Relaxed structures from a DFT study of Ti substituting for Si at the (101) twin boundary in C54 TiSi2

They can include metastable forms and reference structures, such as a clean host or a free molecule. Learned potentials proposed many of the starting structures, and made any amorphous part.

A slab (111 Si and 57 Ti atoms, net moment 0.9 μB), relaxed in r2SCAN with the first 20 atoms held:
168
Lattice="8.228 4.885 0 -8.228 4.885 0 0 0 39.89" pbc="T T F"
Ti 1.039 1.684 16.907
Ti -5.15 4.126 16.907
Ti 3.078 4.126 16.907
Ti 1.039 6.569 16.907
Si 2.454 2.659 18.899
Ti -3.07 2.854 18.903
Si -0.406 2.855 18.904
Si -6.565 5.101 18.899
Si 1.663 5.101 18.899
Si -3.705 5.297 18.904
Ti -1.041 5.296 18.903
Si 4.523 5.297 18.904
Ti 7.187 5.296 18.903
Si 2.454 7.544 18.899
Ti -3.07 7.739 18.903
Si -0.406 7.74 18.904
Ti 1.041 1.681 20.889
Ti -5.151 4.123 20.889
Ti 3.077 4.123 20.889
Ti 1.041 6.566 20.889
Si 4.643 3.261 6.379
Si 1.376 3.728 6.446
Si 2.618 5.849 6.442
Si 1.54 8.024 6.354
Si -3.782 3.211 6.491
Ti -1.138 3.197 6.506
Ti -3.046 5.648 6.527
Si -0.477 5.648 6.52
Ti 5.179 5.659 6.499
Ti -1.054 8.067 6.485
Si -0.47 0.765 6.57
Si 2.788 1.708 6.588
Ti -5.161 4.388 8.395
Ti 1.014 1.937 8.47
Ti 3.074 4.319 8.469
Si 5.887 4.337 8.543
Ti 1.035 6.754 8.507
Si 3.812 6.805 8.55
Si 0.347 9.227 8.483
Si -1.794 1.896 8.57
Si -2.375 4.337 8.57
Si 0.235 4.345 8.594
Si -1.75 6.791 8.562
Si -4.311 6.777 8.693
Ti -1.031 0.622 10.623
Ti -3.083 3.06 10.64
Si 2.354 3.094 10.613
Ti 5.15 3.066 10.629
Si -6.488 5.545 10.587
Ti -1.031 5.513 10.636
Si 1.759 5.531 10.616
Si 4.41 5.504 10.629
Si -0.279 7.961 10.615
Si 2.376 7.995 10.574
Si -0.309 3.06 10.651
Si -3.814 5.487 10.684
Si -2.364 1.791 12.705
Si 0.315 1.792 12.7
Si -4.435 4.232 12.72
Si -1.75 4.237 12.706
Ti 1.029 4.238 12.704
Si 3.805 4.236 12.703
Si 6.488 4.242 12.701
Ti -5.147 6.678 12.7
Si -2.358 6.684 12.707
Si 0.31 6.684 12.692
Ti 3.086 6.684 12.693
Ti 1.035 9.124 12.694
Si -0.303 0.522 14.767
Si 1.761 2.946 14.791
Si -3.806 2.961 14.772
Ti -1.028 2.962 14.773
Si 4.421 2.964 14.767
Si -5.875 5.39 14.793
Ti -3.082 5.404 14.774
Si -0.3 5.409 14.766
Si 2.358 5.39 14.787
Ti 5.147 5.402 14.774
Ti -1.028 7.848 14.773
Si 1.759 7.831 14.787
Si -1.757 1.69 16.836
Si -2.353 4.133 16.836
Si 5.873 4.133 16.836
Si -1.757 6.576 16.836
Si 0.292 4.124 16.862
Si -4.404 6.566 16.862
Si 3.824 6.565 16.864
Si 0.292 9.008 16.863
Si 0.292 4.121 20.943
Si -4.402 6.563 20.944
Si 3.827 6.564 20.944
Si 0.291 9.007 20.944
Si -1.756 1.691 20.974
Si -2.355 4.134 20.973
Si 5.875 4.134 20.974
Si -1.756 6.575 20.972
Si -0.305 0.526 23.039
Si 1.76 2.937 23.002
Si -3.807 2.97 23.039
Ti -1.032 2.969 23.041
Si 4.423 2.968 23.037
Si -5.871 5.379 23.005
Ti -3.08 5.409 23.042
Si -0.306 5.41 23.038
Si 2.357 5.379 23.003
Ti 5.146 5.41 23.041
Ti -1.03 7.85 23.039
Si 1.761 7.822 23.004
Si -2.364 1.815 25.12
Si 0.314 1.783 25.104
Si -4.417 4.232 25.116
Ti 1.032 4.22 25.079
Si 3.801 4.232 25.105
Si -1.745 4.257 25.125
Si 6.473 4.254 25.11
Ti -5.139 6.671 25.086
Si -2.363 6.696 25.124
Si 0.314 6.668 25.103
Ti 3.085 6.673 25.082
Ti 1.031 9.109 25.082
Ti -1.036 0.633 27.193
Ti -3.071 3.092 27.222
Si -0.302 3.074 27.186
Si 2.378 3.054 27.167
Ti 5.156 3.076 27.225
Si -6.468 5.494 27.162
Si -3.818 5.526 27.196
Ti -1.04 5.526 27.222
Si 1.744 5.476 27.157
Si 4.426 5.521 27.175
Si 2.36 7.933 27.173
Si -0.326 7.956 27.166
Ti 1.051 1.878 29.245
Si 0.326 4.289 29.242
Ti 1.039 6.779 29.201
Si 3.797 6.781 29.24
Si 0.272 9.212 29.206
Si -1.739 1.931 29.27
Ti -5.156 4.346 29.261
Ti 3.081 4.342 29.252
Si 5.844 4.401 29.314
Si -4.39 6.801 29.282
Si -2.308 4.38 29.366
Si -1.737 6.872 29.38
Si -0.16 0.753 31.19
Si -3.935 3.172 31.308
Si -5.88 5.638 31.335
Si 2.329 5.616 31.319
Ti -0.371 5.661 31.312
Ti -1.079 3.076 31.44
Si 1.66 3.229 31.354
Si 4.416 3.214 31.404
Ti -3.188 5.612 31.414
Ti 5.116 5.675 31.421
Si 1.588 8.013 31.356
Ti -1.113 8.249 31.538
Si 6.917 5.518 33.293
Ti 3.092 2.039 33.385
Ti -7.151 4.546 33.401
Si -4.615 4.472 33.373
Si 3.654 4.518 33.355
Ti 2.898 6.933 33.406
Si -2.803 2.571 33.469
Ti 1.078 4.548 33.491
Si -1.495 4.641 33.46
Si -2.433 6.847 33.529
Si 0.2 7.031 33.47
Si 0.532 2.152 33.559

A slab (111 Si and 57 Ti atoms, net moment 0.9 μB), relaxed in r2SCAN with the first 20 atoms held:
168
Lattice="8.228 4.885 0 -8.228 4.885 0 0 0 39.89" pbc="T T F"
Ti 1.039 1.684 16.907
Ti -5.15 4.126 16.907
Ti 3.078 4.126 16.907
Ti 1.039 6.569 16.907
Si 2.454 2.659 18.899
Ti -3.07 2.854 18.903
Si -0.406 2.855 18.904
Si -6.565 5.101 18.899
Si 1.663 5.101 18.899
Si -3.705 5.297 18.904
Ti -1.041 5.296 18.903
Si 4.523 5.297 18.904
Ti 7.187 5.296 18.903
Si 2.454 7.544 18.899
Ti -3.07 7.739 18.903
Si -0.406 7.74 18.904
Ti 1.041 1.681 20.889
Ti -5.151 4.123 20.889
Ti 3.077 4.123 20.889
Ti 1.041 6.566 20.889
Si 4.644 3.26 6.379
Si 1.378 3.728 6.446
Si 2.619 5.853 6.444
Si 1.541 8.03 6.358
Si -3.779 3.211 6.492
Ti -1.137 3.196 6.506
Ti -3.044 5.647 6.527
Si -0.476 5.647 6.52
Ti 5.18 5.659 6.499
Ti -1.053 8.066 6.486
Si -0.469 0.764 6.57
Si 2.789 1.708 6.588
Ti -5.162 4.389 8.393
Ti 1.014 1.937 8.471
Ti 3.075 4.319 8.467
Si 5.885 4.337 8.542
Ti 1.035 6.754 8.506
Si 3.812 6.806 8.55
Si 0.347 9.227 8.484
Si -1.793 1.895 8.57
Si -2.375 4.337 8.57
Si 0.236 4.345 8.594
Si -1.749 6.792 8.563
Si -4.31 6.777 8.693
Ti -1.031 0.622 10.623
Ti -3.083 3.059 10.64
Si 2.355 3.094 10.612
Ti 5.151 3.066 10.629
Si -6.488 5.545 10.587
Ti -1.031 5.513 10.637
Si 1.759 5.531 10.616
Si 4.41 5.504 10.629
Si -0.278 7.961 10.615
Si 2.376 7.995 10.574
Si -0.309 3.06 10.651
Si -3.813 5.486 10.684
Si -2.364 1.792 12.705
Si 0.315 1.792 12.7
Si -4.435 4.232 12.72
Si -1.749 4.237 12.706
Ti 1.029 4.238 12.704
Si 3.805 4.236 12.703
Si 6.488 4.242 12.701
Ti -5.147 6.678 12.7
Si -2.358 6.684 12.707
Si 0.31 6.684 12.693
Ti 3.086 6.684 12.692
Ti 1.035 9.125 12.694
Si -0.303 0.521 14.766
Si 1.76 2.946 14.791
Si -3.806 2.961 14.772
Ti -1.028 2.962 14.773
Si 4.421 2.964 14.767
Si -5.874 5.39 14.793
Ti -3.082 5.404 14.774
Si -0.3 5.409 14.767
Si 2.357 5.39 14.787
Ti 5.147 5.402 14.774
Ti -1.028 7.848 14.773
Si 1.759 7.831 14.787
Si -1.756 1.69 16.836
Si -2.354 4.133 16.836
Si 5.874 4.133 16.836
Si -1.756 6.575 16.836
Si 0.292 4.124 16.863
Si -4.404 6.566 16.862
Si 3.824 6.565 16.864
Si 0.292 9.008 16.863
Si 0.291 4.122 20.944
Si -4.401 6.564 20.944
Si 3.825 6.563 20.942
Si 0.292 9.007 20.944
Si -1.756 1.691 20.973
Si -2.353 4.134 20.973
Si 5.874 4.133 20.973
Si -1.756 6.576 20.974
Si -0.304 0.527 23.04
Si 1.758 2.936 23.004
Si -3.805 2.968 23.035
Ti -1.029 2.967 23.04
Si 4.423 2.967 23.038
Si -5.87 5.38 23.003
Ti -3.079 5.41 23.039
Si -0.302 5.413 23.039
Si 2.356 5.378 23.003
Ti 5.148 5.407 23.042
Si 1.762 7.822 23.005
Ti -1.03 7.853 23.042
Si -2.356 1.808 25.115
Si 0.309 1.791 25.115
Si -4.423 4.229 25.1
Ti 1.032 4.228 25.085
Si 3.808 4.223 25.108
Si -1.748 4.255 25.117
Si 6.487 4.252 25.124
Ti -5.145 6.671 25.083
Si -2.366 6.7 25.121
Si 0.307 6.676 25.113
Ti 3.091 6.663 25.078
Ti 1.028 9.117 25.083
Si 2.353 7.923 27.141
Ti -1.031 0.639 27.219
Ti -3.077 3.071 27.201
Si -0.297 3.08 27.2
Si 2.374 3.051 27.184
Ti 5.145 3.078 27.232
Si -6.475 5.5 27.172
Si -3.807 5.515 27.174
Ti -1.023 5.527 27.199
Si 1.758 5.492 27.168
Si 4.433 5.51 27.177
Si -0.304 7.971 27.198
Ti -5.145 4.289 29.18
Si 3.821 6.75 29.237
Ti 1.041 6.786 29.24
Si -1.732 1.939 29.315
Ti 1.03 1.942 29.253
Ti 3.078 4.34 29.274
Si -2.342 4.373 29.271
Si 0.308 4.365 29.262
Si 5.848 4.399 29.333
Si -4.406 6.741 29.279
Si -1.758 6.827 29.284
Si 0.36 9.251 29.32
Si -3.963 3.261 31.2
Si -0.229 5.672 31.334
Si 2.37 5.681 31.338
Si 1.699 8.119 31.309
Si -0.274 0.735 31.399
Ti -1.033 3.243 31.419
Si 1.759 3.302 31.368
Ti -2.951 5.621 31.439
Ti -5.735 5.73 31.364
Ti -1.089 8.053 31.408
Si 4.377 3.171 31.452
Ti 5.171 5.702 31.498
Si 0.571 2.091 33.214
Si -2.795 3.004 33.295
Ti 1.116 4.583 33.441
Si 3.712 4.589 33.412
Si 0.434 7.019 33.413
Ti 3.032 7.004 33.393
Ti -7.078 4.501 33.478
Si -1.386 4.967 33.491
Ti 3.039 2.189 33.591
Si -4.572 4.651 33.561
Si -2.633 7.054 33.586
Si -1.259 8.933 33.836

A slab (112 Si and 56 Ti atoms), relaxed in r2SCAN with the first 20 atoms held:
168
Lattice="8.228 4.885 0 -8.228 4.885 0 0 0 39.89" pbc="T T F"
Ti 1.039 1.684 16.907
Ti -5.15 4.126 16.907
Ti 3.078 4.126 16.907
Ti 1.039 6.569 16.907
Si 2.454 2.659 18.899
Ti -3.07 2.854 18.903
Si -0.406 2.855 18.904
Si -6.565 5.101 18.899
Si 1.663 5.101 18.899
Si -3.705 5.297 18.904
Ti -1.041 5.296 18.903
Si 4.523 5.297 18.904
Ti 7.187 5.296 18.903
Si 2.454 7.544 18.899
Ti -3.07 7.739 18.903
Si -0.406 7.74 18.904
Ti 1.041 1.681 20.889
Ti -5.151 4.123 20.889
Ti 3.077 4.123 20.889
Ti 1.041 6.566 20.889
Si 4.642 3.26 6.38
Si 1.378 3.728 6.446
Si 2.619 5.851 6.443
Si 1.536 8.024 6.353
Si -3.779 3.211 6.491
Ti -1.137 3.197 6.505
Ti -3.045 5.647 6.526
Si -0.475 5.648 6.519
Ti 5.179 5.659 6.498
Ti -1.056 8.067 6.484
Si -0.47 0.764 6.569
Si 2.788 1.707 6.587
Ti -5.163 4.389 8.393
Ti 1.013 1.937 8.47
Ti 3.074 4.319 8.468
Si 5.885 4.337 8.541
Ti 1.035 6.754 8.507
Si 3.811 6.805 8.549
Si 0.346 9.226 8.482
Si -1.793 1.895 8.569
Si -2.376 4.336 8.569
Si 0.235 4.345 8.593
Si -1.749 6.792 8.562
Si -4.311 6.777 8.693
Ti -1.031 0.622 10.622
Ti -3.083 3.059 10.64
Si 2.354 3.094 10.612
Ti 5.15 3.066 10.629
Si -6.488 5.545 10.587
Ti -1.031 5.513 10.636
Si 1.758 5.531 10.616
Si 4.41 5.504 10.628
Si -0.279 7.961 10.614
Si 2.376 7.995 10.573
Si -0.309 3.06 10.65
Si -3.813 5.486 10.683
Si -2.364 1.792 12.704
Si 0.315 1.792 12.7
Si -4.435 4.232 12.72
Si -1.75 4.237 12.706
Ti 1.029 4.238 12.703
Si 3.805 4.236 12.702
Si 6.488 4.242 12.7
Ti -5.147 6.678 12.7
Si -2.358 6.684 12.707
Si 0.309 6.684 12.692
Ti 3.086 6.684 12.692
Ti 1.035 9.124 12.694
Si -0.303 0.522 14.766
Si 1.76 2.946 14.791
Si -3.806 2.961 14.772
Ti -1.028 2.962 14.773
Si 4.421 2.964 14.767
Si -5.874 5.39 14.793
Ti -3.082 5.404 14.774
Si -0.3 5.409 14.766
Si 2.357 5.39 14.787
Ti 5.147 5.402 14.774
Ti -1.028 7.848 14.773
Si 1.759 7.831 14.787
Si -1.757 1.69 16.836
Si -2.353 4.133 16.836
Si 5.874 4.132 16.836
Si -1.757 6.576 16.836
Si 0.292 4.124 16.862
Si -4.404 6.566 16.862
Si 3.824 6.565 16.864
Si 0.292 9.008 16.863
Si 0.292 4.122 20.943
Si -4.401 6.564 20.944
Si 3.827 6.564 20.944
Si 0.292 9.007 20.944
Si -1.756 1.69 20.973
Si -2.354 4.133 20.973
Si 5.875 4.132 20.972
Si -1.755 6.575 20.973
Si -0.302 0.524 23.038
Si 1.763 2.938 23.004
Si -3.802 2.967 23.039
Ti -1.026 2.965 23.038
Si 4.426 2.966 23.037
Si -5.868 5.381 23.005
Ti -3.077 5.408 23.041
Si -0.301 5.41 23.04
Si 2.358 5.381 23.003
Ti 5.149 5.407 23.038
Si 1.763 7.824 23.005
Ti -1.027 7.85 23.04
Si -2.354 1.806 25.112
Si 0.316 1.788 25.109
Si -4.416 4.23 25.11
Si -1.743 4.248 25.117
Ti 1.037 4.228 25.086
Si 3.808 4.226 25.104
Si 6.486 4.248 25.119
Ti -5.138 6.669 25.086
Si -2.357 6.691 25.12
Si 0.313 6.674 25.11
Ti 3.09 6.67 25.084
Ti 1.036 9.114 25.086
Ti -1.026 0.632 27.208
Ti -3.07 3.07 27.204
Si -0.3 3.069 27.185
Si 2.375 3.051 27.175
Ti 5.152 3.076 27.214
Si -6.478 5.502 27.174
Si -3.797 5.513 27.188
Ti -1.017 5.518 27.205
Si 1.76 5.497 27.167
Si 4.445 5.509 27.162
Si 2.367 7.943 27.166
Si -0.303 7.961 27.193
Ti -5.144 4.334 29.249
Si 0.318 4.33 29.243
Ti 3.094 4.33 29.245
Ti 1.045 6.781 29.24
Si 3.817 6.756 29.201
Si -1.728 1.932 29.304
Ti 1.041 1.884 29.26
Si -2.338 4.371 29.284
Si 5.854 4.385 29.316
Si -4.399 6.775 29.27
Si -1.746 6.814 29.288
Si 0.295 9.223 29.275
Si -3.903 3.163 31.184
Si 1.804 3.163 31.313
Si -5.861 5.609 31.334
Si -0.229 5.631 31.31
Si 2.38 5.603 31.311
Si 1.753 8.055 31.323
Si -0.325 0.711 31.405
Ti -0.997 3.196 31.417
Si 4.445 3.188 31.374
Ti -3.049 5.593 31.43
Ti -1.044 8.028 31.416
Ti 5.168 5.657 31.479
Si 0.494 2.043 33.3
Si -2.763 2.929 33.285
Ti 3.046 2.029 33.397
Ti -7.097 4.46 33.416
Ti 1.118 4.474 33.365
Si 3.711 4.464 33.384
Si 0.472 6.942 33.441
Ti 3.064 6.905 33.356
Si -4.584 4.518 33.494
Si -1.381 4.943 33.455
Si -2.665 7.012 33.565
Si -1.221 8.799 33.886

A slab (111 Si and 57 Ti atoms, net moment 2.1 μB), relaxed in r2SCAN with the first 20 atoms held:
168
Lattice="8.228 4.885 0 -8.228 4.885 0 0 0 39.89" pbc="T T F"
Ti 1.039 1.684 16.907
Ti -5.15 4.126 16.907
Ti 3.078 4.126 16.907
Ti 1.039 6.569 16.907
Si 2.454 2.659 18.899
Ti -3.07 2.854 18.903
Si -0.406 2.855 18.904
Si -6.565 5.101 18.899
Si 1.663 5.101 18.899
Si -3.705 5.297 18.904
Ti -1.041 5.296 18.903
Si 4.523 5.297 18.904
Ti 7.187 5.296 18.903
Si 2.454 7.544 18.899
Ti -3.07 7.739 18.903
Si -0.406 7.74 18.904
Ti 1.041 1.681 20.889
Ti -5.151 4.123 20.889
Ti 3.077 4.123 20.889
Ti 1.041 6.566 20.889
Si -0.524 0.818 6.38
Si 1.498 3.409 6.443
Si 2.582 5.58 6.353
Si -5.488 6.172 6.446
Ti -1.062 3.217 6.499
Si 4.593 3.207 6.52
Ti -2.974 5.64 6.506
Ti 5.173 5.625 6.485
Si -0.333 5.654 6.491
Ti -1.065 8.09 6.527
Si -3.64 3.207 6.57
Si -6.899 4.151 6.588
Ti 1.052 6.832 8.393
Si -1.768 1.895 8.542
Ti 1.044 1.877 8.468
Ti 3.082 4.312 8.507
Ti -5.124 4.38 8.471
Si 0.306 4.363 8.55
Si 3.771 6.784 8.482
Si -2.317 4.338 8.57
Si 5.867 4.349 8.563
Si -4.346 6.788 8.594
Si -1.735 6.779 8.569
Si 0.2 9.22 8.694
Ti -1.033 0.624 10.629
Ti -3.08 3.065 10.622
Si -0.293 3.062 10.628
Si 2.359 3.089 10.617
Ti 5.149 3.071 10.637
Si -6.465 5.537 10.613
Ti -1.028 5.502 10.64
Si 4.396 5.519 10.615
Si 1.741 5.553 10.574
Si 2.377 7.988 10.587
Si -3.801 5.504 10.651
Si -0.297 7.929 10.684
Si -2.371 1.8 12.701
Si 0.312 1.794 12.702
Si -4.426 4.235 12.7
Si -1.747 4.234 12.705
Ti 1.031 4.242 12.692
Si 3.808 4.242 12.692
Si 6.476 4.242 12.707
Ti -5.139 6.681 12.704
Si -2.361 6.68 12.706
Si 0.324 6.675 12.72
Ti 3.082 6.682 12.694
Ti 1.036 9.12 12.7
Si -0.304 0.521 14.767
Si 1.76 2.947 14.787
Si -3.808 2.964 14.766
Ti -1.03 2.96 14.774
Si 4.417 2.966 14.767
Si -5.871 5.389 14.791
Ti -3.083 5.405 14.773
Si -0.305 5.403 14.772
Si 2.358 5.389 14.788
Ti 5.145 5.405 14.773
Ti -1.029 7.847 14.774
Si 1.764 7.833 14.793
Si -1.756 1.69 16.837
Si -2.354 4.132 16.836
Si 5.873 4.133 16.836
Si -1.758 6.576 16.837
Si 0.293 4.122 16.864
Si -4.403 6.566 16.862
Si 3.825 6.565 16.863
Si 0.292 9.008 16.862
Si 0.291 4.122 20.944
Si -4.401 6.564 20.943
Si 3.826 6.564 20.944
Si 0.292 9.007 20.943
Si -1.756 1.689 20.972
Si -2.354 4.132 20.972
Si 5.873 4.132 20.973
Si -1.756 6.575 20.972
Si -0.304 0.525 23.038
Si 1.761 2.94 23.004
Si -3.806 2.967 23.038
Ti -1.03 2.964 23.038
Si 4.422 2.968 23.038
Si -5.87 5.383 23.004
Ti -3.081 5.408 23.037
Si -0.305 5.41 23.039
Si 2.357 5.382 23.004
Ti 5.147 5.408 23.038
Si 1.76 7.824 23.004
Ti -1.03 7.85 23.038
Si -2.36 1.803 25.116
Si 0.313 1.789 25.105
Si -4.419 4.232 25.109
Si -1.75 4.248 25.112
Ti 1.033 4.229 25.088
Si 3.807 4.23 25.108
Si 6.481 4.246 25.115
Ti -5.142 6.673 25.087
Si -2.363 6.689 25.115
Si 0.313 6.674 25.108
Ti 3.088 6.67 25.086
Ti 1.032 9.114 25.085
Ti -1.028 0.633 27.202
Ti -3.087 3.074 27.201
Si -0.316 3.07 27.177
Si 2.369 3.061 27.177
Ti 5.143 3.075 27.201
Si -6.477 5.501 27.171
Si -3.806 5.515 27.186
Ti -1.029 5.516 27.201
Si 1.751 5.503 27.169
Si 4.429 5.513 27.183
Si 2.369 7.944 27.171
Si -0.313 7.958 27.178
Ti 1.035 1.888 29.247
Si 0.309 4.326 29.236
Ti 1.042 6.774 29.249
Si 0.3 9.215 29.242
Si -1.755 1.937 29.294
Ti -5.153 4.333 29.254
Ti 3.105 4.324 29.27
Si -2.377 4.372 29.287
Si 5.866 4.37 29.29
Si -4.398 6.768 29.279
Si -1.762 6.812 29.282
Si 3.821 6.777 29.256
Si -0.322 0.78 31.309
Si -3.823 3.175 31.343
Si 1.785 3.154 31.311
Si -5.921 5.587 31.33
Si -0.265 5.646 31.267
Si 2.39 5.59 31.329
Si 1.762 8.029 31.339
Ti -1.035 3.228 31.421
Si 4.414 3.161 31.389
Ti -3.107 5.623 31.412
Ti 5.151 5.615 31.417
Ti -1 8.112 31.371
Si -4.61 4.459 33.342
Si -1.456 4.959 33.306
Si 0.324 1.983 33.366
Ti 2.955 2.024 33.4
Si -2.611 2.385 33.421
Ti -7.3 4.392 33.386
Ti 1.154 4.412 33.376
Si 0.323 6.829 33.447
Ti 3.002 6.861 33.391
Ti -2.407 7.536 33.529
Si 3.872 4.438 33.64
Si 6.611 5.072 33.59

A slab (112 Si and 56 Ti atoms), relaxed in r2SCAN with the first 20 atoms held:
168
Lattice="8.228 4.885 0 -8.228 4.885 0 0 0 39.89" pbc="T T F"
Ti 1.039 1.684 16.907
Ti -5.15 4.126 16.907
Ti 3.078 4.126 16.907
Ti 1.039 6.569 16.907
Si 2.454 2.659 18.899
Ti -3.07 2.854 18.903
Si -0.406 2.855 18.904
Si -6.565 5.101 18.899
Si 1.663 5.101 18.899
Si -3.705 5.297 18.904
Ti -1.041 5.296 18.903
Si 4.523 5.297 18.904
Ti 7.187 5.296 18.903
Si 2.454 7.544 18.899
Ti -3.07 7.739 18.903
Si -0.406 7.74 18.904
Ti 1.041 1.681 20.889
Ti -5.151 4.123 20.889
Ti 3.077 4.123 20.889
Ti 1.041 6.566 20.889
Si -0.524 0.818 6.38
Si 1.499 3.409 6.443
Si 2.582 5.581 6.353
Si -5.488 6.171 6.447
Ti -1.062 3.217 6.499
Si 4.593 3.207 6.52
Ti -2.974 5.64 6.506
Ti 5.174 5.625 6.485
Si -0.332 5.654 6.492
Ti -1.065 8.09 6.527
Si -3.64 3.207 6.57
Si -6.899 4.15 6.588
Ti 1.052 6.832 8.393
Si -1.767 1.895 8.542
Ti 1.043 1.877 8.468
Ti 3.082 4.312 8.507
Ti -5.124 4.38 8.471
Si 0.306 4.363 8.55
Si 3.771 6.784 8.482
Si -2.317 4.338 8.57
Si 5.867 4.349 8.563
Si -4.346 6.788 8.594
Si -1.735 6.779 8.569
Si 0.201 9.22 8.693
Ti -1.033 0.624 10.629
Ti -3.08 3.065 10.622
Si -0.293 3.062 10.629
Si 2.359 3.089 10.617
Ti 5.149 3.071 10.637
Si -6.465 5.537 10.613
Ti -1.028 5.502 10.64
Si 4.396 5.519 10.615
Si 1.741 5.552 10.574
Si 2.377 7.988 10.587
Si -3.802 5.503 10.651
Si -0.297 7.929 10.683
Si -2.371 1.8 12.701
Si 0.312 1.794 12.703
Si -4.426 4.235 12.7
Si -1.747 4.234 12.705
Ti 1.031 4.242 12.693
Si 3.808 4.242 12.693
Si 6.476 4.242 12.707
Ti -5.139 6.681 12.704
Si -2.361 6.68 12.706
Si 0.324 6.675 12.72
Ti 3.082 6.682 12.694
Ti 1.036 9.12 12.7
Si -0.304 0.521 14.767
Si 1.76 2.947 14.787
Si -3.807 2.964 14.767
Ti -1.03 2.96 14.774
Si 4.417 2.966 14.767
Si -5.871 5.389 14.791
Ti -3.083 5.405 14.773
Si -0.305 5.403 14.772
Si 2.358 5.389 14.788
Ti 5.145 5.405 14.773
Ti -1.029 7.846 14.774
Si 1.763 7.833 14.793
Si -1.757 1.69 16.837
Si -2.354 4.132 16.836
Si 5.874 4.133 16.836
Si -1.758 6.575 16.837
Si 0.293 4.123 16.864
Si -4.403 6.566 16.862
Si 3.825 6.565 16.863
Si 0.293 9.008 16.862
Si 0.291 4.122 20.943
Si -4.401 6.564 20.943
Si 3.826 6.564 20.943
Si 0.291 9.006 20.943
Si -1.756 1.69 20.972
Si -2.353 4.132 20.973
Si 5.874 4.132 20.973
Si -1.756 6.575 20.973
Si -0.305 0.524 23.036
Si 1.762 2.94 23.003
Si -3.805 2.967 23.037
Ti -1.029 2.964 23.038
Si 4.422 2.968 23.038
Si -5.871 5.381 23.004
Ti -3.081 5.408 23.038
Si -0.305 5.41 23.038
Si 2.357 5.382 23.004
Ti 5.148 5.408 23.039
Si 1.761 7.824 23.003
Ti -1.03 7.851 23.039
Si -2.363 1.806 25.119
Si 0.314 1.785 25.103
Si -4.422 4.23 25.108
Si -1.752 4.249 25.112
Ti 1.032 4.228 25.084
Si 3.81 4.233 25.109
Si 6.481 4.249 25.119
Ti -5.14 6.672 25.085
Si -2.361 6.69 25.114
Si 0.313 6.673 25.108
Ti 3.087 6.672 25.086
Ti 1.033 9.111 25.084
Ti -1.026 0.636 27.211
Ti -3.079 3.077 27.21
Si -0.32 3.067 27.162
Si 2.365 3.055 27.168
Ti 5.142 3.075 27.2
Si -6.477 5.495 27.169
Si -3.799 5.512 27.182
Ti -1.032 5.514 27.203
Si 1.756 5.503 27.167
Si 4.424 5.519 27.191
Si 2.375 7.945 27.174
Si -0.308 7.956 27.18
Ti 1.033 1.885 29.239
Si 0.302 4.312 29.203
Ti 3.082 4.339 29.243
Si -4.423 6.772 29.235
Si -1.737 1.945 29.321
Ti -5.146 4.333 29.257
Si -2.374 4.38 29.309
Si 5.873 4.366 29.279
Si -1.758 6.814 29.282
Ti 1.039 6.777 29.25
Si 3.835 6.787 29.272
Si 0.297 9.214 29.258
Si -0.196 5.609 31.192
Si -0.301 0.752 31.335
Si 1.738 3.164 31.313
Si 4.346 3.176 31.29
Si -5.906 5.608 31.313
Si 2.364 5.619 31.321
Si 1.772 8.05 31.341
Si -3.768 3.173 31.404
Ti 5.15 5.586 31.386
Ti -3.1 5.655 31.423
Ti -1.039 8.037 31.424
Ti -1.048 3.221 31.499
Si -4.584 4.477 33.319
Si -1.325 5.423 33.299
Si 0.341 2.041 33.392
Ti 2.979 2.025 33.377
Ti -7.162 4.488 33.387
Ti 1.07 4.477 33.358
Si 3.636 4.476 33.369
Si 6.735 4.692 33.446
Ti 3.057 6.895 33.401
Si -2.737 7.454 33.439
Si -2.581 1.979 33.535
Si 0.527 6.975 33.506
